Relaxed crystal structures

MnRh3As (P4/nmm), relaxed in PBE:
{"group": "P4/nmm", "origin": 1, "cell": {"a": 4.012, "c": 18.495}, "sites": [["Rh", "2a", 0, 0, 0], ["As", "2c", 0, 0.5, 0.0779], ["Rh", "4f", 0, 0, 0.1561], ["As", "2c", 0, 0.5, 0.7663], ["Rh", "4f", 0, 0, 0.3141], ["Mn", "2c", 0, 0.5, 0.5912], ["Mn", "2c", 0, 0.5, 0.4054], ["Rh", "2b", 0, 0, 0.5]]}
